Relaxed structures: LaScO3/CaSnO3 on NdScO3(001)

Each layer is strained to the substrate's lattice, and an alloy is one ordered cell. In a superlattice, the layers' middles were held while the interfaces relaxed.

A superlattice of the two layers (Ca11La13O72Sc13Sn11), relaxed in r2SCAN:
120
Lattice="5.683 0 0 0 5.683 0 0 0 48.0085" pbc="T T T"
Sc 2.864 2.81 0.037
Sn 5.675 5.649 0.02
O 3.988 1.079 0.335
O 4.585 3.943 0.331
O 0.613 0.226 1.959
Ca 5.645 2.582 1.968
O 2.264 3.069 1.976
Ca 2.916 5.404 1.97
O 4.005 1.169 3.478
O 4.539 4.015 3.477
Sn 0.007 0.008 3.915
Sn 2.838 2.85 3.906
O 1.147 1.69 4.339
O 1.694 4.539 4.349
Ca 2.779 0.279 5.867
O 3.436 2.623 5.861
Ca 0.065 3.119 5.864
O 5.086 5.463 5.867
O 1.147 1.686 7.401
O 1.695 4.527 7.401
Sn 0 0 7.818
Sn 2.841 2.841 7.818
O 3.988 1.156 8.234
O 4.536 3.997 8.234
O 0.591 0.222 9.772
Ca 5.621 2.569 9.772
O 2.251 3.064 9.772
Ca 2.904 5.411 9.772
O 3.988 1.156 11.31
O 4.536 3.997 11.31
Sn 0 0 11.726
Sn 2.841 2.841 11.726
O 1.147 1.686 12.143
O 1.695 4.527 12.143
Ca 2.779 0.272 13.681
O 3.432 2.619 13.681
Ca 0.062 3.114 13.681
O 5.092 5.461 13.681
O 1.147 1.685 15.217
O 1.7 4.53 15.228
Sn 2.841 2.837 15.633
Sn 0.001 5.682 15.634
O 4.538 3.994 16.041
O 3.992 1.156 16.055
O 0.593 0.228 17.592
Ca 5.617 2.57 17.578
O 2.24 3.048 17.589
Ca 2.905 5.398 17.57
O 3.977 1.139 19.129
O 4.503 4.016 19.065
Sn 2.851 2.834 19.539
Sn 5.668 5.665 19.536
O 1.164 1.66 20.006
O 1.676 4.505 19.951
O 3.416 2.697 21.494
O 5.163 5.46 21.498
La 2.786 0.236 21.631
Ca 0.068 3.085 21.639
O 1.168 1.684 23.133
O 1.703 4.549 23.196
Sc 2.83 2.85 23.548
Sc 0.013 0.003 23.552
O 3.985 1.143 23.921
O 4.513 4.012 23.976
O 0.535 0.17 25.583
La 5.632 2.628 25.564
O 2.304 2.993 25.584
La 2.897 5.458 25.582
O 4.01 1.162 27.197
O 4.522 4.002 27.196
Sc 5.682 0.003 27.619
Sc 2.847 2.84 27.62
O 1.174 1.676 28.05
O 1.677 4.521 28.038
La 2.783 0.223 29.653
O 3.392 2.68 29.659
La 0.059 3.065 29.652
O 5.136 5.521 29.658
O 1.168 1.679 31.27
O 1.674 4.52 31.27
Sc 0 0 31.694
Sc 2.841 2.841 31.694
O 4.009 1.163 32.119
O 4.515 4.004 32.119
O 0.548 0.162 33.734
La 5.625 2.619 33.734
O 2.294 3.004 33.734
La 2.899 5.461 33.734
O 4.009 1.163 35.348
O 4.515 4.004 35.348
Sc 0 0 35.773
Sc 2.841 2.841 35.773
O 1.168 1.679 36.198
O 1.674 4.52 36.198
La 2.784 0.222 37.812
O 3.389 2.679 37.812
La 0.058 3.064 37.812
O 5.135 5.521 37.812
O 1.166 1.678 39.43
O 1.675 4.52 39.429
Sc 2.842 2.839 39.85
Sc 5.682 5.681 39.847
O 4.009 1.16 40.278
O 4.516 4.002 40.28
O 0.544 0.155 41.888
La 5.628 2.616 41.89
O 2.296 2.999 41.887
La 2.898 5.455 41.89
O 4.009 1.15 43.513
O 4.519 3.994 43.521
Sc 2.836 2.834 43.93
Sc 0.008 5.672 43.913
O 1.165 1.668 44.335
O 1.674 4.514 44.331
La 2.778 0.215 45.956
O 3.363 2.674 45.964
La 0.038 3.032 45.961
O 5.161 5.533 45.98
O 1.175 1.598 47.534
O 1.628 4.472 47.528
